Relaxed point defects in BaScCuSe3 (Cmcm)

Each is one defect in a periodic cell, named by the atoms that it adds and removes. Nearby atoms may have rearranged, and its site needn't be the most stable one. Unless it was free, the lattice is the bulk crystal's, which may come from another functional.

One Se vacancy (Ba10Cu10Sc10Se29), relaxed in r2SCAN+rVV10:
59
Lattice="0 0 10.1942 -10.1015 -6.9098 0 0 -13.8196 20.3885" pbc="T T T"
Cu -8.886 -6.555 2.549
Se -4.027 -5.109 4.556
Sc -6.061 -6.918 5.079
Se -8.11 -8.714 5.606
Se -1.991 -1.804 5.606
Cu -8.108 -7.397 7.646
Cu -4.051 -7.383 7.646
Se -6.078 -6.025 7.646
Se -2.025 -6.015 7.646
Ba -4.039 -3.5 7.646
Ba 0 -3.507 7.646
Se -8.11 -8.714 9.685
Se -4.042 -8.718 9.662
Se -1.991 -1.804 9.685
Sc -6.061 -6.918 10.212
Sc -2.024 -6.914 10.196
Se -4.027 -5.109 10.736
Se 0 -5.107 10.734
Ba -8.107 -10.297 12.743
Ba -4.051 -10.328 12.743
Se -6.145 -7.793 12.743
Se -2.037 -7.806 12.743
Cu -4.099 -6.464 12.743
Cu 0 -6.451 12.743
Ba -1.994 -3.387 12.743
Se -6.074 -12.019 14.75
Se 0 -5.107 14.752
Sc -8.078 -13.824 15.289
Sc -2.024 -6.914 15.289
Se -4.042 -8.718 15.824
Se 0 -8.71 15.824
Ba -8.083 -17.325 17.84
Cu -6.051 -14.293 17.84
Se -8.076 -12.924 17.84
Se -4.024 -12.935 17.84
Ba -6.063 -10.41 17.84
Ba -2.019 -10.415 17.84
Cu 0 -7.378 17.84
Se -6.06 -15.628 19.856
Se 0 -8.71 19.856
Sc -8.078 -13.824 20.39
Sc -4.041 -13.828 20.407
Sc 0 -13.787 20.364
Se -6.074 -12.019 20.93
Se -8.08 -18.987 20.988
Se -2.021 -12.078 20.988
Ba -6.051 -17.238 22.937
Se -8.065 -14.716 22.937
Se -3.956 -14.703 22.937
Cu -1.215 -13.464 22.937
Cu -6.003 -13.374 22.937
Ba 0 -10.307 22.937
Se -8.08 -18.987 24.886
Se -2.021 -12.078 24.886
Sc -4.041 -13.828 25.467
Sc 0 -13.787 25.51
Se -6.06 -15.628 26.018
Cu -1.993 -14.307 28.034
Se 0 -12.905 28.034
